Relaxed structures: Ca0.5Pb0.5Zr0.5Hf0.5O3/KTaO3 on SrSnO3(001)

Each layer is strained to the substrate's lattice, and an alloy is one ordered cell. In a superlattice, the layers' middles were held while the interfaces relaxed.

Bulk Ca0.5Pb0.5Zr0.5Hf0.5O3, strained in its (001) plane, started from a⁻a⁻c⁺ tilts (Ca0.5Pb0.5Zr0.5Hf0.5O3), relaxed in r2SCAN:
{"group": "P-1", "cell": {"a": 5.723, "b": 5.723, "c": 8.147, "alpha": 90.04, "beta": 90.06, "gamma": 90.0}, "sites": [["Ca", "2i", 0.0381, 0.4927, 0.7506], ["Hf", "1b", 0, 0, 0.5], ["Hf", "1e", 0.5, 0.5, 0], ["O", "2i", 0.0015, 0.0954, 0.2511], ["O", "2i", 0.201, 0.7023, 0.4498], ["O", "2i", 0.2024, 0.6995, 0.0496], ["O", "2i", 0.2873, 0.2108, 0.542], ["O", "2i", 0.2885, 0.213, 0.958], ["O", "2i", 0.4584, 0.5747, 0.751], ["Pb", "2i", 0.4776, 0.9908, 0.2502], ["Zr", "1a", 0, 0, 0], ["Zr", "1h", 0.5, 0.5, 0.5]]}

Bulk Ca0.5Pb0.5Zr0.5Hf0.5O3, strained in its (001) plane, started from a⁻a⁻c⁻ tilts (Ca0.5Pb0.5Zr0.5Hf0.5O3), relaxed in r2SCAN:
{"group": "P-1", "cell": {"a": 5.723, "b": 5.723, "c": 8.201, "alpha": 90.03, "beta": 90.08, "gamma": 90.0}, "sites": [["Ca", "2i", 0.4912, 0.9908, 0.7332], ["Hf", "1b", 0, 0, 0.5], ["Hf", "1e", 0.5, 0.5, 0], ["O", "2i", 0.0637, 0.9551, 0.75], ["O", "2i", 0.1946, 0.3072, 0], ["O", "2i", 0.2171, 0.7189, 0.4524], ["O", "2i", 0.3023, 0.1959, 0.4998], ["O", "2i", 0.3067, 0.8045, 0.0536], ["O", "2i", 0.4557, 0.5648, 0.752], ["Pb", "2i", 0.0054, 0.5058, 0.7583], ["Zr", "1a", 0, 0, 0], ["Zr", "1h", 0.5, 0.5, 0.5]]}

A superlattice of the two layers (5 Ca, 5 Hf, 13 K, 72 O, 6 Pb, 13 Ta and 6 Zr atoms), relaxed in r2SCAN:
120
Lattice="5.723 0 0 0 5.723 0 -0.0148 -0.0237 48.2137" pbc="T T T"
Ta 2.81 2.848 -0.003
Zr 0.004 5.699 0.034
O 4.101 1.35 0.347
O 4.317 4.188 0.288
Pb 5.676 2.75 2.023
O 2.533 3.045 2.015
Ca 2.826 5.533 1.974
O 0.456 0.012 2.077
O 3.969 1.108 3.664
O 4.541 4.027 3.804
Zr 2.857 2.855 4.078
Hf 5.685 5.719 4.093
O 1.159 1.665 4.38
O 1.702 4.579 4.45
O 5.165 0.003 6.112
Ca 2.808 0.206 6.112
O 3.271 2.6 6.115
Pb 0.037 2.978 6.103
O 1.715 4.557 7.743
O 1.214 1.643 7.805
Hf 2.856 2.853 8.147
Zr 5.718 5.714 8.147
O 4.498 4.063 8.49
O 3.998 1.149 8.551
O 0.539 -0.002 10.193
Pb 5.664 2.722 10.186
O 2.427 3.089 10.176
Ca 2.896 5.494 10.179
O 4.011 1.138 11.812
O 4.509 4.066 11.879
Zr 2.853 2.849 12.221
Hf 5.715 5.71 12.221
O 1.198 1.631 12.563
O 1.696 4.559 12.63
O 5.168 5.699 14.249
Ca 2.811 0.203 14.263
O 3.28 2.608 14.266
Pb 0.043 2.975 14.256
O 1.711 4.557 15.911
O 1.191 1.646 15.96
Hf 2.857 2.843 16.283
Zr 5.686 5.71 16.275
O 4.5 4.043 16.608
O 3.964 1.117 16.673
O 0.483 0.018 18.321
O 2.48 3.055 18.311
Ca 2.834 5.479 18.306
Pb 5.689 2.724 18.368
O 3.984 1.096 19.961
O 4.515 4.013 20.229
Hf 0.004 5.706 20.327
Zr 2.819 2.793 20.351
O 1.601 4.458 20.534
O 1.091 1.689 20.587
Pb 0.012 3.053 22.33
K 2.846 0.035 22.429
O 3.026 2.789 22.481
O 5.583 5.633 22.473
Ta 5.704 0.116 24.418
O 1.411 1.405 24.376
Ta 2.873 2.955 24.422
O 1.429 4.246 24.357
O 4.303 1.412 24.489
O 4.274 4.268 24.484
K 2.849 0.041 26.412
O 2.822 2.813 26.406
K 0 2.91 26.415
O 0.032 5.67 26.401
Ta -0.006 0.096 28.376
O 1.41 1.394 28.39
O 4.299 1.392 28.366
Ta 2.851 2.958 28.378
O 1.436 4.255 28.391
O 4.27 4.255 28.369
K 2.851 0.008 30.364
O 2.856 2.822 30.356
K 5.71 2.87 30.364
O 5.707 5.685 30.355
O 1.416 1.407 32.331
O 4.277 1.407 32.332
Ta 2.847 2.838 32.331
O 1.416 4.269 32.331
O 4.278 4.269 32.332
Ta 5.708 5.699 32.331
O 2.846 2.838 34.317
K 5.708 2.838 34.317
K 2.847 5.699 34.317
O 5.709 5.699 34.317
O 1.416 1.407 36.302
O 4.277 1.407 36.302
Ta 2.847 2.838 36.302
O 1.416 4.269 36.302
O 4.278 4.269 36.302
Ta 5.708 5.699 36.302
O 2.847 2.838 38.287
K 5.708 2.838 38.287
K 2.847 5.699 38.287
O 5.708 5.699 38.287
O 1.441 1.423 40.264
O 4.3 1.4 40.277
Ta 2.74 2.841 40.264
O 1.441 4.259 40.262
O 4.299 4.282 40.276
Ta 5.602 5.702 40.275
O 0.041 -0.02 42.24
K 2.79 -0.018 42.248
K 5.66 2.845 42.245
O 2.855 2.847 42.258
Ta 5.593 -0.011 44.239
O 4.299 1.411 44.192
Ta 2.753 2.848 44.223
O 4.295 4.287 44.201
O 1.446 1.434 44.261
O 1.447 4.259 44.27
K 2.811 -0.007 46.195
O 5.643 -0.003 46.176
O 2.974 2.829 46.247
K 5.686 2.857 46.195
O 1.568 4.359 48.138
O 1.338 1.565 48.171
